Relaxed point defects in Sc3Ti3C4 (Cm)

Each is one defect in a periodic cell, named by the atoms that it adds and removes. Nearby atoms may have rearranged, and its site needn't be the most stable one. Unless it was free, the lattice is the bulk crystal's, which may come from another functional.

O in place of one C atom (C23OSc18Ti18), relaxed in r2SCAN:
60
Lattice="0 9.5628 0 -8.2979 -4.7814 0.0096 -3.7051 0 10.4078" pbc="T T T"
C -5.528 0 0.021
C -2.762 4.781 0.018
O -8.302 4.781 0.077
Sc -7.329 0 1.419
Sc -1.791 0 1.411
Sc -4.56 4.781 1.417
Sc -7.404 -3.234 1.496
Sc -4.639 -1.548 1.49
Sc -4.639 1.548 1.49
Sc -7.404 3.234 1.496
Sc -1.875 3.235 1.488
Sc -1.875 6.328 1.488
C -9.226 -3.192 2.826
C -6.471 -1.608 2.842
C -3.673 0 2.833
C -6.471 1.608 2.842
C -9.226 3.192 2.826
C -6.458 4.781 2.822
C -9.216 0 2.859
C -3.701 3.176 2.856
C -3.701 6.387 2.856
Ti -8.242 -1.496 3.92
Ti -5.661 0 3.93
Ti -8.242 1.496 3.92
Ti -2.71 1.493 3.911
Ti -5.479 3.286 3.92
Ti -8.424 4.781 3.94
Ti -2.895 4.781 3.93
Ti -5.479 6.277 3.92
Ti -2.71 8.07 3.911
C -7.376 0 5.226
C -10.144 4.781 5.225
C -4.622 4.781 5.223
Sc -9.18 0 6.618
Sc -3.649 0 6.615
Sc -6.414 4.781 6.622
Sc -9.26 -3.234 6.693
Sc -6.493 -1.547 6.69
Sc -6.493 1.547 6.69
Sc -9.26 3.234 6.693
Sc -3.724 3.234 6.685
Sc -3.724 6.329 6.685
C -11.091 -3.192 8.088
C -8.317 -1.605 8.066
C -11.072 0 8.065
C -5.526 0 8.076
C -8.317 1.605 8.066
C -11.091 3.192 8.088
C -5.543 3.163 8.068
C -8.321 4.781 8.07
C -5.543 6.399 8.068
Ti -10.094 -1.491 9.133
Ti -7.516 0 9.144
Ti -10.094 1.491 9.133
Ti -4.579 1.523 9.102
Ti -7.331 3.286 9.128
Ti -10.251 4.781 9.126
Ti -4.743 4.781 9.137
Ti -7.331 6.277 9.128
Ti -4.579 8.039 9.102
